Crystal record: Ga5Sb2AsSe3 (Pmm2)

Ga5Sb2AsSe3 was modelled from Ga5As3Se3 (Pmm2; itself a constructed crystal) by replacing 66.7% of the As by Sb in an ordered pattern.

The geometry is from HSE06 (420 eV cutoff) under symmetry constraints. Values from r2SCAN, the machine-learned potential PET-OMAD-S and PBEsol follow a separate relaxation.

Computing times, on virtual CPUs of a shared AMD EPYC server
Method | k-points | One run
HSE06 | 5×2×3 | 70 s on 2 CPUs
PBEsol | 6×2×4 | 48 s on 1 CPU
r2SCAN | 6×2×4 | 66 s on 1 CPU
PET-OMAD-S | n/a | under 1 s on 1 CPU
One run is the wall time to compute the 11-atom cell from scratch, at fixed geometry with those k-points, plus any analysis of its bands, orbitals and charges, which differs between methods. Semilocal runs correct the energies, forces and stresses of HSE06 for a coarse k-mesh, and a single run's time leaves them out.

Spin-orbit coupling is left out of the properties listed below, though the crystal holds Sb. The HSE06 k-mesh is coarse, which can put its gap about 0.05 eV off.

The crystal is orthorhombic (Pmm2). Its primitive cell in extended XYZ format, in Å:
11
Lattice="4.0985 0 0 0 12.3298 0 0 0 5.9037" pbc="T T T"
Ga 0 0 0.065
Ga 0 4.259 0.134
Ga 0 8.07 0.134
Ga 2.049 2.049 2.847
Ga 2.049 10.28 2.847
As 2.049 0 1.466
Sb 0 2.145 4.45
Sb 0 10.185 4.45
Se 0 6.165 4.676
Se 2.049 4.163 1.604
Se 2.049 8.167 1.604

At 0 K, PBEsol finds no imaginary vibration at the zone centre. Its HSE06 energy of mixing from Ga5As3Se3 and Ga5Sb3Se3 in the Pmm2 structure is +9 meV/atom.

Property | HSE06 | r2SCAN | PET-OMAD-S | PBEsol
Band gap (eV) | 0.95 | 0.60 | n/a | 0.22
Formation energy (eV/atom) | −0.461 | −0.449 | −0.323 | −0.314
Volume per atom (Å³) | 27.12 | 26.89 | 26.49 | 26.50
Bulk modulus (GPa) | 39 | 40 | 34 | 36
Harmonic-mean electron mass (m_e) | n/a | 0.193 | n/a | n/a
Harmonic-mean hole mass (m_e) | n/a | 0.23 | n/a | n/a
Shear modulus (GPa) | 24 | 24 | 19 | 20

In HSE06 the gap is indirect.